Relaxed structures from a DFT study of interstitial B at the coincidence interface of C54 TiSi2(001) with Ti-terminated TiN(111)

They can include metastable forms and reference structures, such as a clean host or a free molecule. Learned potentials proposed many of the starting structures, and made any amorphous part.

A slab (BN57Si84Ti118, net moment 9.9 μB), relaxed in r2SCAN with the first 59 atoms held:
260
Lattice="11.873 4.1324 0 2.3153 12.3972 0 0 0 33.44" pbc="T T F"
N 5.993 2.881 12.629
N 10.833 10.036 12.637
N 9.554 12.662 12.638
N 11.152 15.067 12.637
N 1.489 0.721 12.671
N 3.136 3.07 12.661
N 10.489 5.062 12.72
N 7.623 5.269 12.656
N 4.684 5.479 12.679
N 1.853 5.725 12.714
N 12.097 7.457 12.729
N 9.222 7.666 12.7
N 6.315 7.886 12.724
N 3.45 8.088 12.681
N 7.937 10.29 12.687
N 5.061 10.464 12.736
N 2.166 10.709 12.698
N 12.441 12.46 12.67
N 6.671 12.865 12.661
Ti 6.109 4.567 13.722
Ti 10.93 11.698 13.731
Ti 4.564 2.109 13.843
Ti 7.717 6.919 13.849
Ti 9.324 9.356 13.83
Ti 5.141 12.143 13.834
Ti 1.655 2.391 13.873
Ti 8.968 4.285 13.901
Ti 3.227 4.673 13.916
Ti 4.81 7.104 13.888
Ti 1.941 7.447 13.91
Ti 12.232 9.164 13.885
Ti 3.497 9.743 13.884
Ti 8.077 11.992 13.892
Ti 2.341 12.381 13.874
Ti 12.467 14.15 13.855
Ti 9.672 14.332 13.866
Ti 10.572 6.721 13.986
Ti 6.492 9.552 13.988
Si 6.182 6.657 16.047
Si 10.833 9.557 16.049
Si 13.532 13.508 16.039
Si 8.488 13.602 16.032
Si 1.203 1.204 16.094
Si 3.486 2.709 16.054
Si 8.522 5.519 16.061
Si 8.543 10.79 16.062
Si 3.856 11.013 16.078
Si 10.798 15.091 16.07
Ti 6.071 3.892 16.218
Si 3.765 5.577 16.19
Si 1.316 6.602 16.196
Ti 10.915 12.4 16.217
Ti 1.279 3.96 16.28
Ti 10.782 3.991 16.3
Ti 3.899 8.213 16.301
Ti 8.494 8.15 16.286
Ti 6.212 12.269 16.264
Si 6.184 9.599 16.443
Si 10.831 6.714 16.457
Ti 4.488 2.155 6.504
Ti 1.608 2.373 6.511
Ti 8.991 4.333 6.507
Ti 6.106 4.551 6.503
Ti 3.222 4.767 6.507
Ti 10.603 6.722 6.513
Ti 7.722 6.941 6.51
Ti 4.84 7.161 6.512
Ti 1.958 7.377 6.51
Ti 12.215 9.114 6.511
Ti 9.335 9.328 6.511
Ti 6.455 9.548 6.514
Ti 3.575 9.77 6.515
Ti 10.95 11.723 6.502
Ti 8.069 11.939 6.505
Ti 5.189 12.158 6.512
Ti 2.312 12.379 6.511
Ti 12.569 14.119 6.505
Ti 9.687 14.336 6.499
N 2.988 1.429 7.669
N 7.487 3.607 7.662
N 4.602 3.824 7.663
N 1.723 4.041 7.671
N 11.983 5.781 7.675
N 9.105 5.998 7.674
N 6.219 6.217 7.67
N 3.337 6.436 7.67
N 10.717 8.386 7.674
N 7.835 8.604 7.674
N 4.955 8.823 7.676
N 2.077 9.044 7.673
N 12.332 10.782 7.669
N 9.449 10.995 7.667
N 6.569 11.213 7.671
N 3.691 11.435 7.677
N 11.066 13.393 7.662
N 8.183 13.608 7.662
N 12.685 15.787 7.67
Ti 1.488 0.704 8.904
Ti 5.984 2.88 8.884
Ti 3.102 3.097 8.897
Ti 10.485 5.057 8.91
Ti 7.602 5.276 8.893
Ti 4.717 5.49 8.892
Ti 1.841 5.707 8.904
Ti 12.099 7.447 8.909
Ti 9.216 7.665 8.908
Ti 6.334 7.882 8.91
Ti 3.455 8.1 8.91
Ti 10.832 10.054 8.895
Ti 7.947 10.27 8.903
Ti 5.069 10.488 8.909
Ti 2.19 10.711 8.903
Ti 12.447 12.45 8.89
Ti 9.564 12.664 8.885
Ti 6.682 12.879 8.895
Ti 11.183 15.062 8.893
N 4.486 2.15 10.164
N 1.604 2.374 10.187
N 8.989 4.336 10.173
N 6.1 4.553 10.16
N 3.214 4.766 10.177
N 10.604 6.72 10.19
N 7.723 6.94 10.186
N 4.831 7.16 10.185
N 1.955 7.378 10.178
N 12.216 9.111 10.184
N 9.33 9.321 10.183
N 6.448 9.542 10.194
N 3.571 9.765 10.191
N 10.947 11.72 10.165
N 8.058 11.936 10.171
N 5.184 12.152 10.183
N 12.565 14.125 10.173
N 9.678 14.332 10.156
N 14.18 16.515 10.19
Ti 7.493 3.609 11.426
Ti 4.593 3.826 11.432
Ti 6.208 6.224 11.443
Ti 12.337 10.777 11.444
Ti 9.438 10.984 11.431
Ti 11.062 13.396 11.428
Ti 8.186 13.605 11.437
Ti 2.983 1.427 11.451
Ti 1.724 4.044 11.482
Ti 11.985 5.787 11.489
Ti 9.107 5.996 11.475
Ti 3.337 6.426 11.472
Ti 10.722 8.378 11.472
Ti 7.82 8.6 11.484
Ti 4.952 8.828 11.498
Ti 2.057 9.044 11.458
Ti 6.563 11.204 11.478
Ti 3.681 11.436 11.461
Ti 12.684 15.79 11.473
Ti 4.931 1.938 18.237
Ti 12.071 14.344 18.236
Si 7.368 3.344 18.292
Si 2.591 3.351 18.34
Si 4.872 4.684 18.308
Ti 7.311 6.075 18.32
Si 2.542 8.796 18.337
Ti 9.693 10.207 18.313
Si 2.581 11.591 18.323
Si 12.117 11.601 18.306
Si 9.622 12.947 18.289
Si 4.855 12.961 18.311
Si 9.638 4.721 18.387
Ti 2.557 6.072 18.387
Ti 12.091 6.053 18.425
Si 4.992 7.458 18.405
Si 9.686 7.467 18.433
Si 7.314 8.812 18.423
Si 12.009 8.81 18.393
Ti 4.903 10.231 18.409
Si 7.356 11.558 18.363
Si 4.995 3.317 20.438
Si 12.009 12.965 20.432
Ti 9.653 14.344 20.441
Si 0.167 0.52 20.52
Ti 2.575 1.945 20.49
Si 2.529 4.683 20.497
Si 7.272 4.665 20.47
Ti 4.94 6.047 20.492
Ti 9.689 6.064 20.538
Si 7.34 7.447 20.515
Si 2.587 7.471 20.487
Si 12.093 7.474 20.517
Si 4.908 8.808 20.504
Si 9.654 8.838 20.512
Ti 2.546 10.209 20.477
Ti 7.308 10.216 20.518
Ti 12.067 10.225 20.483
Si 4.962 11.633 20.507
Si 9.722 11.623 20.454
Si 7.245 12.958 20.45
Si 12.072 15.716 20.453
Si 10.887 13.673 22.55
Si 1.355 2.629 22.634
Si 6.119 2.625 22.606
Ti 3.767 4.001 22.591
Ti 8.531 4.011 22.59
Si 1.395 5.386 22.636
Si 6.174 5.387 22.63
Si 10.942 5.385 22.643
Si 3.711 6.749 22.579
Si 8.462 6.755 22.643
Ti 6.115 8.136 22.634
Ti 10.866 8.135 22.633
Si 3.76 9.537 22.593
Si 8.523 9.53 22.648
Si 6.066 10.883 22.639
Si 10.826 10.882 22.575
Ti 3.733 12.281 22.638
Ti 8.482 12.279 22.599
Ti 13.228 12.28 22.599
Si 6.142 13.66 22.606
Si 13.2 15.027 22.629
Si 3.774 2.635 24.72
Si 3.691 5.411 24.704
Si 8.512 5.376 24.734
Ti 3.729 8.122 24.698
Si 10.824 9.575 24.742
Si 3.778 10.843 24.747
Ti 10.873 12.295 24.68
Si 13.319 13.647 24.75
Si 8.569 13.661 24.746
Si 10.906 14.997 24.697
Si 1.446 1.266 24.759
Ti 1.338 4.01 24.833
Ti 6.142 4.005 24.808
Ti 10.947 4.006 24.835
Si 6.034 6.75 24.774
Si 1.283 6.772 24.751
Si 10.838 6.753 24.761
Ti 8.466 8.118 24.804
Si 6.193 9.539 24.774
Si 8.407 10.886 24.76
Ti 6.134 12.302 24.785
Ti 5.091 2.072 26.825
Si 7.584 3.138 26.84
Si 4.708 4.879 26.848
Ti 7.202 5.942 26.842
Si 2.78 3.274 26.864
Si 9.517 4.739 26.875
Ti 2.451 6.094 26.865
Ti 12.085 6.078 26.853
Si 9.778 7.357 26.894
Si 4.827 7.49 26.941
Si 2.666 8.799 26.908
Si 11.816 8.942 26.881
Ti 5.096 10.247 26.927
Ti 9.496 10.17 26.915
Si 2.786 11.485 26.881
Si 11.92 11.616 26.903
Si 9.766 12.925 26.92
Si 4.839 13.06 26.89
Ti 12.147 14.314 26.864
Si 7.18 8.504 27.072
Si 7.408 11.912 27.061
B 7.299 10.21 27.878

A slab (BN57Si84Ti118, net moment 8.5 μB), relaxed in r2SCAN with the first 59 atoms held:
260
Lattice="11.873 4.1324 0 2.3153 12.3972 0 0 0 33.44" pbc="T T F"
N 5.993 2.881 12.629
N 10.833 10.036 12.637
N 9.554 12.662 12.638
N 11.152 15.067 12.637
N 1.489 0.721 12.671
N 3.136 3.07 12.661
N 10.489 5.062 12.72
N 7.623 5.269 12.656
N 4.684 5.479 12.679
N 1.853 5.725 12.714
N 12.097 7.457 12.729
N 9.222 7.666 12.7
N 6.315 7.886 12.724
N 3.45 8.088 12.681
N 7.937 10.29 12.687
N 5.061 10.464 12.736
N 2.166 10.709 12.698
N 12.441 12.46 12.67
N 6.671 12.865 12.661
Ti 6.109 4.567 13.722
Ti 10.93 11.698 13.731
Ti 4.564 2.109 13.843
Ti 7.717 6.919 13.849
Ti 9.324 9.356 13.83
Ti 5.141 12.143 13.834
Ti 1.655 2.391 13.873
Ti 8.968 4.285 13.901
Ti 3.227 4.673 13.916
Ti 4.81 7.104 13.888
Ti 1.941 7.447 13.91
Ti 12.232 9.164 13.885
Ti 3.497 9.743 13.884
Ti 8.077 11.992 13.892
Ti 2.341 12.381 13.874
Ti 12.467 14.15 13.855
Ti 9.672 14.332 13.866
Ti 10.572 6.721 13.986
Ti 6.492 9.552 13.988
Si 6.182 6.657 16.047
Si 10.833 9.557 16.049
Si 13.532 13.508 16.039
Si 8.488 13.602 16.032
Si 1.203 1.204 16.094
Si 3.486 2.709 16.054
Si 8.522 5.519 16.061
Si 8.543 10.79 16.062
Si 3.856 11.013 16.078
Si 10.798 15.091 16.07
Ti 6.071 3.892 16.218
Si 3.765 5.577 16.19
Si 1.316 6.602 16.196
Ti 10.915 12.4 16.217
Ti 1.279 3.96 16.28
Ti 10.782 3.991 16.3
Ti 3.899 8.213 16.301
Ti 8.494 8.15 16.286
Ti 6.212 12.269 16.264
Si 6.184 9.599 16.443
Si 10.831 6.714 16.457
B 6.691 12.884 5.117
Ti 4.489 2.127 6.476
Ti 1.626 2.36 6.494
Ti 8.988 4.328 6.505
Ti 6.103 4.55 6.508
Ti 3.224 4.766 6.508
Ti 10.608 6.722 6.511
Ti 7.719 6.946 6.508
Ti 4.845 7.165 6.514
Ti 1.958 7.377 6.507
Ti 12.215 9.107 6.513
Ti 9.335 9.332 6.515
Ti 6.456 9.571 6.497
Ti 3.575 9.773 6.516
Ti 10.948 11.722 6.504
Ti 8.047 11.955 6.477
Ti 5.213 12.171 6.482
Ti 2.314 12.377 6.516
Ti 12.562 14.122 6.507
Ti 9.667 14.326 6.481
N 2.992 1.428 7.681
N 7.485 3.603 7.655
N 4.604 3.839 7.664
N 1.724 4.036 7.665
N 11.988 5.781 7.668
N 9.105 5.998 7.668
N 6.221 6.219 7.671
N 3.339 6.438 7.668
N 10.717 8.384 7.675
N 7.833 8.607 7.668
N 4.958 8.827 7.67
N 2.074 9.045 7.67
N 12.333 10.78 7.666
N 9.462 10.986 7.668
N 6.57 11.217 7.684
N 3.678 11.428 7.677
N 11.061 13.394 7.656
N 8.181 13.607 7.677
N 12.683 15.788 7.671
Ti 1.482 0.698 8.903
Ti 5.983 2.89 8.884
Ti 3.106 3.105 8.897
Ti 10.483 5.057 8.908
Ti 7.603 5.278 8.891
Ti 4.717 5.5 8.895
Ti 1.845 5.707 8.904
Ti 12.104 7.443 8.908
Ti 9.217 7.663 8.906
Ti 6.336 7.888 8.909
Ti 3.453 8.103 8.909
Ti 10.84 10.049 8.897
Ti 7.956 10.266 8.903
Ti 5.06 10.487 8.908
Ti 2.182 10.707 8.904
Ti 12.445 12.446 8.89
Ti 9.57 12.656 8.884
Ti 6.681 12.878 8.915
Ti 11.178 15.06 8.892
N 4.486 2.154 10.166
N 1.606 2.372 10.184
N 8.988 4.336 10.171
N 6.1 4.555 10.16
N 3.215 4.767 10.177
N 10.604 6.72 10.188
N 7.723 6.94 10.184
N 4.832 7.165 10.185
N 1.955 7.378 10.177
N 12.219 9.108 10.185
N 9.332 9.319 10.183
N 6.448 9.545 10.191
N 3.569 9.766 10.191
N 10.948 11.719 10.166
N 8.061 11.934 10.173
N 5.181 12.151 10.185
N 12.561 14.124 10.173
N 9.675 14.331 10.153
N 14.178 16.514 10.189
Ti 2.983 1.428 11.449
Ti 7.494 3.609 11.425
Ti 4.593 3.825 11.431
Ti 6.208 6.224 11.443
Ti 12.337 10.777 11.444
Ti 9.437 10.984 11.429
Ti 11.062 13.397 11.428
Ti 8.187 13.605 11.436
Ti 1.724 4.044 11.48
Ti 11.985 5.788 11.488
Ti 9.107 5.997 11.475
Ti 3.337 6.426 11.472
Ti 10.722 8.378 11.472
Ti 7.819 8.6 11.483
Ti 4.953 8.828 11.497
Ti 2.056 9.044 11.458
Ti 6.563 11.204 11.476
Ti 3.682 11.436 11.459
Ti 12.684 15.791 11.473
Ti 4.931 1.941 18.237
Ti 12.07 14.345 18.238
Si 7.369 3.344 18.294
Si 2.59 3.351 18.34
Si 4.871 4.685 18.309
Ti 7.311 6.073 18.319
Si 2.542 8.797 18.338
Ti 9.693 10.209 18.312
Si 2.58 11.59 18.326
Si 12.118 11.603 18.306
Si 4.856 12.962 18.309
Si 9.622 12.952 18.288
Si 9.637 4.721 18.384
Ti 2.557 6.073 18.389
Ti 12.09 6.053 18.427
Si 4.993 7.457 18.404
Si 9.683 7.468 18.428
Si 7.315 8.813 18.421
Si 12.008 8.812 18.392
Ti 4.904 10.23 18.41
Si 7.357 11.56 18.36
Si 4.994 3.319 20.443
Si 9.721 11.626 20.449
Si 7.243 12.961 20.447
Si 12.006 12.967 20.436
Ti 9.652 14.344 20.445
Si 0.163 0.52 20.523
Ti 2.573 1.944 20.486
Si 2.533 4.678 20.499
Si 7.271 4.663 20.471
Ti 4.941 6.047 20.496
Ti 9.693 6.063 20.528
Si 7.336 7.445 20.506
Si 2.59 7.471 20.491
Si 12.093 7.475 20.514
Si 4.907 8.807 20.504
Si 9.661 8.838 20.501
Ti 2.546 10.208 20.483
Ti 7.304 10.22 20.514
Ti 12.067 10.228 20.484
Si 4.959 11.633 20.508
Si 12.069 15.72 20.457
Si 1.353 2.625 22.627
Si 6.114 2.622 22.606
Ti 3.767 3.998 22.605
Ti 8.524 4.008 22.602
Si 1.403 5.388 22.626
Si 6.169 5.383 22.635
Si 8.464 6.744 22.612
Si 3.712 6.751 22.59
Ti 6.119 8.137 22.628
Ti 10.865 8.136 22.625
Si 3.767 9.534 22.597
Si 8.52 9.523 22.607
Si 6.069 10.892 22.636
Si 10.826 10.892 22.576
Ti 3.727 12.279 22.637
Ti 8.483 12.282 22.59
Ti 13.228 12.282 22.601
Si 6.139 13.657 22.602
Si 10.888 13.677 22.559
Si 13.191 15.031 22.629
Si 10.937 5.393 22.651
Si 3.757 2.614 24.733
Si 3.726 5.416 24.721
Si 8.491 5.405 24.735
Ti 3.741 8.138 24.716
Ti 8.479 8.131 24.734
Si 10.874 9.565 24.729
Si 3.758 10.857 24.74
Si 8.474 10.866 24.724
Ti 10.878 12.288 24.699
Si 8.548 13.643 24.74
Si 10.865 14.999 24.716
Si 1.414 1.273 24.759
Ti 1.365 4.003 24.81
Ti 6.133 3.997 24.827
Ti 10.91 4.013 24.84
Si 1.306 6.761 24.751
Si 6.052 6.76 24.77
Si 10.813 6.772 24.776
Si 6.176 9.53 24.773
Ti 6.117 12.288 24.799
Si 13.304 13.649 24.752
Ti 5.029 1.945 26.83
Si 11.875 8.857 26.848
Si 7.467 11.584 26.841
Si 2.754 3.242 26.886
Si 7.538 3.192 26.861
Si 4.748 4.826 26.863
Si 9.508 4.817 26.876
Ti 7.23 6.05 26.871
Ti 2.475 6.057 26.873
Ti 12.033 6.081 26.853
Si 4.856 7.521 26.931
Si 9.644 7.49 26.931
Si 2.61 8.755 26.922
Si 7.319 8.757 26.909
Ti 4.998 10.218 26.899
Ti 9.669 10.211 26.905
Si 2.74 11.465 26.871
Si 12.014 11.659 26.894
Si 9.731 12.921 26.908
Si 4.759 13.033 26.902
Ti 12.127 14.358 26.859

A slab (BN57Si84Ti118, net moment 9.8 μB), relaxed in r2SCAN with the first 59 atoms held:
260
Lattice="11.873 4.1324 0 2.3153 12.3972 0 0 0 33.44" pbc="T T F"
N 5.993 2.881 12.629
N 10.833 10.036 12.637
N 9.554 12.662 12.638
N 11.152 15.067 12.637
N 1.489 0.721 12.671
N 3.136 3.07 12.661
N 10.489 5.062 12.72
N 7.623 5.269 12.656
N 4.684 5.479 12.679
N 1.853 5.725 12.714
N 12.097 7.457 12.729
N 9.222 7.666 12.7
N 6.315 7.886 12.724
N 3.45 8.088 12.681
N 7.937 10.29 12.687
N 5.061 10.464 12.736
N 2.166 10.709 12.698
N 12.441 12.46 12.67
N 6.671 12.865 12.661
Ti 6.109 4.567 13.722
Ti 10.93 11.698 13.731
Ti 4.564 2.109 13.843
Ti 7.717 6.919 13.849
Ti 9.324 9.356 13.83
Ti 5.141 12.143 13.834
Ti 1.655 2.391 13.873
Ti 8.968 4.285 13.901
Ti 3.227 4.673 13.916
Ti 4.81 7.104 13.888
Ti 1.941 7.447 13.91
Ti 12.232 9.164 13.885
Ti 3.497 9.743 13.884
Ti 8.077 11.992 13.892
Ti 2.341 12.381 13.874
Ti 12.467 14.15 13.855
Ti 9.672 14.332 13.866
Ti 10.572 6.721 13.986
Ti 6.492 9.552 13.988
Si 6.182 6.657 16.047
Si 10.833 9.557 16.049
Si 13.532 13.508 16.039
Si 8.488 13.602 16.032
Si 1.203 1.204 16.094
Si 3.486 2.709 16.054
Si 8.522 5.519 16.061
Si 8.543 10.79 16.062
Si 3.856 11.013 16.078
Si 10.798 15.091 16.07
Ti 6.071 3.892 16.218
Si 3.765 5.577 16.19
Si 1.316 6.602 16.196
Ti 10.915 12.4 16.217
Ti 1.279 3.96 16.28
Ti 10.782 3.991 16.3
Ti 3.899 8.213 16.301
Ti 8.494 8.15 16.286
Ti 6.212 12.269 16.264
Si 6.184 9.599 16.443
Si 10.831 6.714 16.457
Ti 4.488 2.155 6.504
Ti 1.608 2.373 6.511
Ti 8.991 4.333 6.507
Ti 6.106 4.551 6.503
Ti 3.222 4.767 6.507
Ti 10.603 6.722 6.513
Ti 7.722 6.941 6.51
Ti 4.84 7.161 6.512
Ti 1.958 7.377 6.51
Ti 12.215 9.114 6.511
Ti 9.335 9.328 6.511
Ti 6.455 9.549 6.514
Ti 3.575 9.77 6.515
Ti 10.95 11.723 6.502
Ti 8.069 11.939 6.505
Ti 5.189 12.158 6.512
Ti 2.312 12.38 6.511
Ti 12.569 14.12 6.505
Ti 9.687 14.336 6.499
N 2.988 1.429 7.669
N 7.487 3.607 7.662
N 4.602 3.824 7.663
N 1.723 4.041 7.671
N 11.983 5.781 7.675
N 9.105 5.998 7.674
N 6.219 6.217 7.67
N 3.337 6.436 7.67
N 10.717 8.386 7.674
N 7.835 8.604 7.674
N 4.955 8.823 7.676
N 2.077 9.044 7.673
N 12.332 10.782 7.669
N 9.449 10.995 7.667
N 6.569 11.213 7.671
N 3.691 11.435 7.677
N 11.066 13.393 7.661
N 8.183 13.608 7.662
N 12.685 15.787 7.67
Ti 1.488 0.704 8.904
Ti 5.984 2.88 8.884
Ti 3.102 3.097 8.897
Ti 10.485 5.057 8.91
Ti 7.602 5.276 8.893
Ti 4.717 5.49 8.892
Ti 1.841 5.707 8.904
Ti 12.099 7.447 8.909
Ti 9.216 7.665 8.908
Ti 6.334 7.882 8.91
Ti 3.455 8.1 8.91
Ti 10.832 10.054 8.895
Ti 7.947 10.27 8.903
Ti 5.069 10.488 8.909
Ti 2.19 10.711 8.903
Ti 12.447 12.45 8.89
Ti 9.564 12.664 8.885
Ti 6.682 12.879 8.895
Ti 11.183 15.062 8.893
N 4.486 2.151 10.164
N 1.604 2.374 10.187
N 8.989 4.336 10.173
N 6.1 4.553 10.16
N 3.214 4.766 10.177
N 10.604 6.72 10.19
N 7.723 6.94 10.186
N 4.831 7.161 10.185
N 1.955 7.378 10.178
N 12.216 9.111 10.184
N 9.33 9.321 10.183
N 6.448 9.542 10.194
N 3.571 9.765 10.191
N 10.947 11.72 10.165
N 8.058 11.936 10.171
N 5.184 12.152 10.183
N 12.565 14.125 10.172
N 9.678 14.332 10.156
N 14.18 16.515 10.19
Ti 7.493 3.609 11.426
Ti 4.593 3.826 11.432
Ti 6.208 6.224 11.443
Ti 12.336 10.777 11.444
Ti 9.438 10.984 11.431
Ti 11.062 13.397 11.428
Ti 8.186 13.605 11.437
Ti 2.983 1.428 11.451
Ti 1.724 4.044 11.482
Ti 11.985 5.788 11.489
Ti 9.107 5.997 11.475
Ti 3.337 6.426 11.472
Ti 10.722 8.378 11.472
Ti 7.82 8.6 11.484
Ti 4.952 8.829 11.498
Ti 2.056 9.044 11.457
Ti 6.563 11.204 11.478
Ti 3.681 11.436 11.461
Ti 12.684 15.79 11.473
Ti 4.929 1.939 18.244
Ti 12.069 14.343 18.231
Si 2.588 3.348 18.339
Si 7.365 3.341 18.293
Si 4.871 4.684 18.315
Ti 7.309 6.075 18.32
Si 2.54 8.796 18.34
Ti 9.694 10.211 18.31
Si 2.579 11.585 18.328
Si 12.119 11.604 18.301
Si 4.854 12.958 18.309
Si 9.619 12.951 18.29
Si 9.638 4.721 18.375
Ti 2.558 6.072 18.39
Ti 12.088 6.05 18.42
Si 4.993 7.461 18.414
Si 9.681 7.473 18.424
Si 7.315 8.818 18.424
Si 12.01 8.81 18.384
Ti 4.904 10.229 18.416
Si 7.356 11.563 18.368
Si 12.008 12.968 20.427
Ti 9.644 14.342 20.447
Si 12.057 15.716 20.442
Si 0.17 0.516 20.509
Ti 2.58 1.935 20.486
Si 4.991 3.317 20.457
Si 2.542 4.674 20.498
Si 7.265 4.66 20.466
Ti 4.933 6.052 20.508
Ti 9.687 6.063 20.511
Si 7.324 7.449 20.508
Si 2.594 7.472 20.497
Si 12.095 7.474 20.496
Si 4.902 8.81 20.525
Si 9.652 8.841 20.495
Ti 2.555 10.203 20.488
Ti 7.298 10.224 20.526
Ti 12.061 10.231 20.467
Si 4.967 11.63 20.524
Si 9.715 11.628 20.453
Si 7.232 12.958 20.465
Si 1.358 2.606 22.598
Si 6.09 2.596 22.618
Ti 3.754 3.996 22.622
Ti 8.516 4.001 22.59
Si 1.405 5.412 22.579
Si 6.163 5.366 22.625
Si 10.927 5.397 22.611
Si 8.467 6.743 22.597
Si 3.717 6.782 22.627
Ti 6.131 8.147 22.645
Ti 10.873 8.14 22.603
Si 3.783 9.546 22.645
Si 8.521 9.535 22.609
Si 10.825 10.875 22.573
Ti 3.711 12.269 22.638
Ti 8.484 12.279 22.604
Ti 13.222 12.287 22.596
Si 10.875 13.663 22.553
Si 13.184 15.031 22.584
Si 6.061 10.904 22.683
Si 6.132 13.646 22.659
Ti 1.369 4.019 24.697
Ti 10.884 4.011 24.746
Si 3.746 5.428 24.74
Si 8.501 5.397 24.721
Si 1.339 6.762 24.733
Si 10.812 6.755 24.735
Ti 8.504 8.128 24.71
Si 10.938 9.533 24.724
Si 8.502 10.855 24.737
Ti 10.865 12.273 24.686
Si 13.251 13.681 24.716
Si 10.815 14.995 24.704
Si 1.383 1.289 24.751
Si 3.67 2.629 24.803
Ti 6.096 3.98 24.82
Si 6.098 6.721 24.751
Ti 3.763 8.163 24.821
Si 6.214 9.524 24.825
Si 3.707 10.906 24.797
Si 8.523 13.625 24.797
Ti 6.109 12.278 24.906
Si 7.463 3.19 26.84
Si 9.576 4.713 26.817
Si 12.064 11.667 26.844
Ti 4.907 1.872 26.885
Si 2.45 3.404 26.945
Si 4.713 4.765 26.881
Ti 7.294 6.002 26.885
Ti 11.938 6.077 26.862
Ti 2.534 6.152 26.881
Si 5.139 7.426 26.891
Si 9.632 7.496 26.895
Si 12.124 8.733 26.891
Si 2.394 8.924 26.856
Ti 9.824 10.173 26.873
Ti 4.986 10.294 26.906
Si 2.559 11.565 26.899
Si 9.763 12.908 26.917
Ti 12.046 14.375 26.863
Si 7.448 8.738 26.962
Si 7.694 11.405 27.013
Si 4.533 13.155 27.035
B 6.118 12.28 27.427
